Crystal record: Sr3RuO5 (Immm)

Sr3RuO5 was built from Ba3IrO5 (Immm; itself a constructed crystal) by replacing Ir by Ru, then replacing Ba by Sr.

The geometry is from PBEsol (VASP, 520 eV cutoff) under symmetry constraints. Single-point runs followed with r2SCAN (VASP). Values from the machine-learned potential SevenNet-0 follow a separate relaxation.

Computing times, on virtual CPUs of a shared Intel Xeon server
Method | k-points | One run
PBEsol (VASP) | 9×9×9 | not given
r2SCAN (VASP) | 9×9×9 | not given
HSE06 (VASP) | 5×5×5 | not given
SevenNet-0 | n/a | under 1 s on 1 CPU
PBEsol+DMFT (w2dynamics) | 10×10×10 | 30 min on 8 CPUs
One run is the wall time to compute the 9-atom cell from scratch, at fixed geometry with those k-points, plus any analysis of its bands, orbitals and charges, which differs between methods. DMFT's k-points and times are for primitive cells, which can have fewer atoms, and one run covers its bands and all the iterations of its loop.

The density of states is a broadened average over interpolated bands, and can be 20% or more from the value at the Fermi level itself. The spins were started parallel, and another order may lie lower. The k-mesh alone can make changes of about 3% in the density of states, so its trend here is hardly resolved.

Property | PBEsol | SevenNet-0 | r2SCAN
Formation energy (eV/atom) | −2.323 | −2.229 | n/a
Spin moment per atom (μB) | 0.05 | n/a | 0.12
Volume per atom (Å³) | 14.32 | 15.03 | n/a
Bulk modulus (GPa) | n/a | 119 | n/a
Density of states within 0.4 eV of E_F (states/eV per atom) | 0.38 | n/a | 0.30

It has no band gap in PBEsol, and the states at the Fermi level are mainly Ru d and O p. Dynamical mean-field theory (PBEsol+DMFT in w2dynamics; U = 4.8 eV and J = 0.62 eV on Ru d; a static U of 8 eV on O p) describes the paramagnet at 600 K. Such results depend on U and J, and some true Mott insulators stay metals. The paramagnet is a metal whose quasiparticles are damped, so its mass enhancement is rough. It has a mass enhancement of 2.9 and unscreened d moments of up to 1.2 μB.

At 0 K, SevenNet-0 finds it unstable, with imaginary vibration at the zone centre (down to 33i cm⁻¹).

The crystal is orthorhombic (Immm). Its primitive cell in POSCAR format:
Sr3RuO5
1.0
-3.7171 0 0
0 5.8628 0
1.8585 -2.9314 -5.9129
O Sr Ru
5 3 1
Direct
0 0.5 0
0.6243 0.8686 0.2486
0.3757 0.1314 0.7514
0.6243 0.38 0.2486
0.3757 0.62 0.7514
0 0 0
0.2137 0.7137 0.4275
0.7863 0.2863 0.5725
0.5 0.5 0